Relaxed structures from a DFT study of interstitial O in amorphous In-Ga oxide (In:Ga = 1:5)

They can include metastable forms and reference structures, such as a clean host or a free molecule. Learned potentials proposed many of the starting structures, and made any amorphous part.

A periodic cell (Ga60In12O109, charge -2), relaxed in r2SCAN:
181
Lattice="12.9808 0 0 0 12.9808 0 0 0 12.9808" pbc="T T T"
Ga 1.026 10.437 0.033
O 6.398 9.854 0.084
O 12.649 11.699 0.123
O 8.353 0.798 0.592
Ga 0.668 7.363 0.61
O 10.527 8.361 0.555
O 4.572 2.121 0.763
O 2.476 7.348 0.79
O 0.227 1.58 0.851
O 2.003 3.442 0.979
O 7.77 3.964 1.034
O 9.094 10.898 0.995
O 12.351 4.144 1.061
Ga 5.952 6.209 1.061
O 5.162 7.909 1.334
Ga 12.539 0.005 1.419
Ga 3.812 3.727 1.404
Ga 7.637 2.185 1.59
In 10.777 2.805 1.63
Ga 5.081 0.416 1.67
In 10.754 6.573 1.717
Ga 9.283 12.602 1.74
O 10.823 0.604 1.774
Ga 5.812 9.787 1.84
O 1.499 10.316 1.759
Ga 10.071 9.572 1.852
O 7.52 6.352 1.999
O 4.764 5.274 2.141
O 12.782 6.938 2.14
Ga 3.461 8.023 2.196
O 5.941 11.733 2.197
Ga 0.621 3.325 2.255
O 4.033 9.814 2.453
O 10.126 4.83 2.573
O 3.448 12.914 2.551
O 6.368 1.411 2.665
Ga 2.815 11.163 2.803
O 8.942 2.567 2.928
Ga 8.155 4.695 2.864
O 11.033 10.678 2.915
O 0.326 12.508 2.984
O 9.821 8.07 3.058
O 3.6 3.213 3.275
O 7.059 9.618 3.265
O 11.938 2.793 3.375
O 8.624 12.237 3.443
O 1.34 2.117 3.605
O 0.951 4.83 3.551
In 0.027 10.455 3.579
O 2.571 7.495 3.725
In 7.721 7.629 3.668
Ga 6.962 11.512 3.7
Ga 3.008 1.364 3.754
O 6.535 3.973 3.767
Ga 0.806 6.858 3.813
Ga 5.176 5.242 3.955
O 12.707 8.444 4.257
O 1.98 10.501 4.317
In 12.663 0.955 4.386
Ga 6.242 2.277 4.437
In 11.376 4.536 4.364
O 8.417 5.752 4.358
O 5.791 6.949 4.425
Ga 2.384 4.042 4.501
Ga 9.358 1.954 4.641
Ga 10.949 8.106 4.648
O 4.652 1.395 4.813
In 10.154 11.594 4.822
O 10.618 0.697 4.873
O 3.733 5.245 5.139
O 2.623 0.032 5.154
O 10.982 6.385 5.299
O 12.232 11.581 5.296
O 6.168 12.068 5.291
O 7.723 1.567 5.361
O 10.09 9.483 5.444
O 9.822 3.567 5.517
Ga 4.417 12.627 5.638
O 1.049 6.325 5.659
O 8.027 7.786 5.931
O 2.417 2.927 6.039
In 2.971 7.147 5.967
Ga 2.203 10.466 6.119
O 12.34 3.993 6.229
Ga 6.226 7.258 6.216
In 8.946 5.765 6.299
O 3.97 10.869 6.31
O 0.291 1.172 6.353
O 5.924 3.009 6.397
O 8.726 11.398 6.416
Ga 8.568 9.48 6.549
Ga 4.14 2.607 6.668
O 1.664 8.811 6.713
O 4.699 8.067 6.79
Ga 1.964 0.486 6.864
Ga 0.028 5.577 6.972
O 6.839 5.725 7.046
O 6.722 9.807 6.967
Ga 6.978 11.72 7.008
Ga 12.565 11.649 7.071
Ga 7.517 1.992 7.199
Ga 10.652 3.356 7.233
O 4.047 0.728 7.267
Ga 0.62 2.76 7.34
O 1.41 11.709 7.278
O 9.427 1.935 7.606
Ga 4.902 9.806 7.577
O 12.094 9.941 7.748
Ga 0.207 8.487 7.83
O 10.122 5.037 7.855
O 7.025 0.378 7.981
O 12.2 6.881 7.988
O 4.156 3.893 8.067
O 1.074 4.44 8.091
Ga 5.952 4.477 8.057
O 2.761 6.622 8.129
O 11.411 12.488 8.196
O 9.151 9.285 8.304
O 1.781 1.593 8.431
O 11.975 2.595 8.357
O 5.552 11.402 8.421
O 7.133 3.152 8.624
Ga 2.735 4.87 8.721
Ga 10.209 0.774 8.806
Ga 4.597 12.896 8.849
O 3.545 9.489 8.95
In 10.468 10.72 8.918
Ga 10.784 6.161 9.319
Ga 2.76 7.885 9.438
O 9.112 12.325 9.438
O 8.944 6.731 9.575
O 0.948 8.47 9.566
O 2.996 12.358 9.62
Ga 8.29 8.474 9.668
O 5.888 5.311 9.761
Ga 7.307 0.003 9.862
Ga 1.782 0.715 10.067
Ga 11.895 2.979 10.156
O 6.64 7.984 10.233
O 5.443 0.655 10.262
O 10.55 1.751 10.35
Ga 3.047 10.658 10.335
Ga 7.109 3.001 10.448
O 11.462 4.782 10.398
O 3.002 4.948 10.506
O 11.315 7.581 10.615
O 11.698 10.527 10.633
O 0.111 0.508 10.684
Ga 7.356 6.152 10.711
Ga 12.634 8.884 10.834
O 7.937 1.433 10.889
O 8.102 4.388 11.049
O 3.372 7.543 11.149
O 9.182 9.205 11.119
O 7.188 11.594 11.09
Ga 4.776 4.779 11.208
O 5.467 3.057 11.298
O 1.545 10.724 11.319
O 0.213 3.268 11.446
O 4.437 10.267 11.444
Ga 12.088 12.194 11.404
O 2.677 1.561 11.518
In 5.29 8.337 11.847
Ga 9.499 1.369 11.908
Ga 4.582 1.494 11.898
Ga 9.949 7.597 11.927
In 8.988 11.052 11.916
O 10.334 12.647 11.98
Ga 2.599 6.061 12.105
Ga 12.311 4.797 12.243
O 0.726 6.075 12.244
O 5.866 6.236 12.178
Ga 5.733 11.341 12.157
O 8.437 6.592 12.262
Ga 1.346 2.349 12.601
Ga 8.995 4.696 12.625
O 0.149 8.833 12.623
O 9.968 2.989 12.709
O 3.815 4.874 12.827
O 10.693 5.723 12.764
O 5.012 12.849 12.844

A periodic cell (Ga60In12O109, charge -2), relaxed in HSE06:
181
Lattice="12.9808 0 0 0 12.9808 0 0 0 12.9808" pbc="T T T"
Ga 1.021 10.437 0.033
O 6.352 9.838 0.091
O 12.651 11.703 0.117
O 8.363 0.794 0.599
Ga 0.67 7.361 0.607
O 10.533 8.345 0.563
O 0.25 1.56 0.843
O 4.561 2.112 0.756
O 2.474 7.367 0.789
O 2.006 3.444 0.973
O 9.11 10.893 0.988
O 7.798 3.953 1.05
O 12.358 4.119 1.061
Ga 5.939 6.23 1.071
Ga 12.545 0.004 1.418
Ga 3.814 3.72 1.397
O 5.154 7.907 1.397
Ga 7.662 2.178 1.603
In 10.786 2.802 1.638
Ga 5.078 0.415 1.671
In 10.761 6.568 1.721
Ga 9.294 12.595 1.74
O 10.829 0.605 1.758
Ga 10.075 9.563 1.85
O 1.48 10.348 1.762
Ga 5.791 9.779 1.854
O 7.507 6.35 2.009
O 4.78 5.247 2.133
O 12.785 6.917 2.13
Ga 3.445 8.04 2.204
O 5.935 11.729 2.204
Ga 0.637 3.346 2.266
O 4.008 9.83 2.445
O 10.124 4.835 2.575
O 3.449 12.921 2.561
O 6.369 1.419 2.653
Ga 2.8 11.178 2.803
O 8.963 2.552 2.935
Ga 8.151 4.704 2.863
O 11.028 10.661 2.919
O 9.811 8.064 3.049
O 0.289 12.514 3.001
O 3.599 3.207 3.269
O 7.045 9.61 3.269
O 11.939 2.819 3.385
O 8.625 12.213 3.435
O 0.991 4.838 3.543
O 1.337 2.111 3.588
In 0.016 10.462 3.588
O 2.561 7.509 3.729
In 7.718 7.625 3.668
Ga 6.959 11.501 3.699
Ga 3.009 1.374 3.759
O 6.544 3.97 3.777
Ga 0.805 6.856 3.807
Ga 5.186 5.243 3.945
O 12.692 8.441 4.225
O 1.963 10.525 4.317
In 12.654 0.983 4.374
Ga 6.249 2.272 4.434
In 11.326 4.533 4.38
O 8.424 5.753 4.363
O 5.811 6.936 4.427
Ga 2.411 4.054 4.496
Ga 9.357 1.94 4.649
Ga 10.942 8.107 4.636
O 4.662 1.397 4.812
In 10.148 11.582 4.819
O 10.619 0.683 4.853
O 3.74 5.266 5.123
O 2.634 0.047 5.16
O 10.973 6.388 5.287
O 12.208 11.552 5.307
O 6.16 12.057 5.289
O 7.723 1.566 5.365
O 10.077 9.471 5.442
O 9.815 3.55 5.527
Ga 4.419 12.638 5.646
O 1.045 6.339 5.655
O 8.018 7.785 5.938
O 2.442 2.93 6.02
In 2.961 7.154 5.963
Ga 2.196 10.474 6.114
O 12.323 4.01 6.232
Ga 6.218 7.254 6.215
O 0.291 1.202 6.329
In 8.932 5.782 6.301
O 3.959 10.876 6.305
O 5.933 3.001 6.409
O 8.713 11.386 6.397
Ga 8.563 9.476 6.556
Ga 4.15 2.608 6.669
O 1.654 8.821 6.71
Ga 1.95 0.499 6.848
O 4.69 8.072 6.766
Ga 0.032 5.58 6.962
O 6.718 9.803 6.976
Ga 6.974 11.714 7.002
O 6.836 5.73 7.056
Ga 12.552 11.63 7.071
Ga 7.512 1.985 7.207
Ga 10.64 3.369 7.243
O 4.054 0.738 7.271
Ga 0.608 2.768 7.34
O 1.393 11.723 7.256
O 9.424 1.941 7.619
Ga 4.894 9.81 7.56
O 10.108 5.053 7.844
Ga 0.207 8.485 7.834
O 12.091 9.934 7.764
O 7.038 0.366 7.988
O 12.209 6.876 7.99
O 4.165 3.911 8.055
O 1.093 4.444 8.063
Ga 5.962 4.476 8.067
O 2.762 6.632 8.127
O 11.392 12.482 8.18
O 9.144 9.304 8.316
O 1.769 1.59 8.417
O 11.972 2.622 8.361
O 5.544 11.407 8.4
O 7.127 3.144 8.635
Ga 2.744 4.882 8.712
Ga 10.199 0.768 8.809
Ga 4.601 12.897 8.846
O 3.54 9.491 8.94
In 10.471 10.724 8.924
Ga 10.79 6.159 9.322
Ga 2.757 7.892 9.435
O 9.114 12.318 9.441
O 8.959 6.73 9.592
O 0.945 8.467 9.568
O 2.998 12.363 9.614
Ga 8.312 8.468 9.68
O 5.903 5.304 9.778
Ga 7.311 0.002 9.872
Ga 1.782 0.716 10.056
Ga 11.886 2.981 10.161
O 6.664 7.976 10.238
O 5.446 0.643 10.264
O 10.556 1.742 10.349
Ga 3.057 10.665 10.327
O 11.463 4.782 10.401
Ga 7.106 2.999 10.457
O 3.013 4.965 10.496
O 11.316 7.578 10.624
O 11.707 10.525 10.624
O 0.116 0.48 10.66
Ga 7.364 6.15 10.73
Ga 12.632 8.88 10.835
O 7.944 1.436 10.888
O 8.091 4.381 11.073
O 3.378 7.55 11.141
O 9.186 9.204 11.136
O 7.201 11.607 11.119
Ga 4.777 4.776 11.209
O 5.458 3.049 11.292
O 1.577 10.711 11.335
O 0.204 3.259 11.45
O 4.471 10.271 11.396
Ga 12.088 12.191 11.403
O 2.671 1.562 11.509
In 5.297 8.345 11.812
Ga 9.503 1.363 11.911
Ga 4.574 1.488 11.898
Ga 9.955 7.59 11.935
In 8.995 11.05 11.92
O 10.332 12.638 11.967
Ga 2.608 6.072 12.101
O 5.859 6.268 12.191
Ga 5.733 11.339 12.164
Ga 12.32 4.791 12.251
O 0.736 6.067 12.253
O 8.453 6.577 12.268
Ga 1.347 2.349 12.603
Ga 9.006 4.683 12.635
O 0.153 8.831 12.621
O 9.973 2.974 12.721
O 3.816 4.882 12.82
O 10.702 5.707 12.778
O 5.008 12.844 12.846
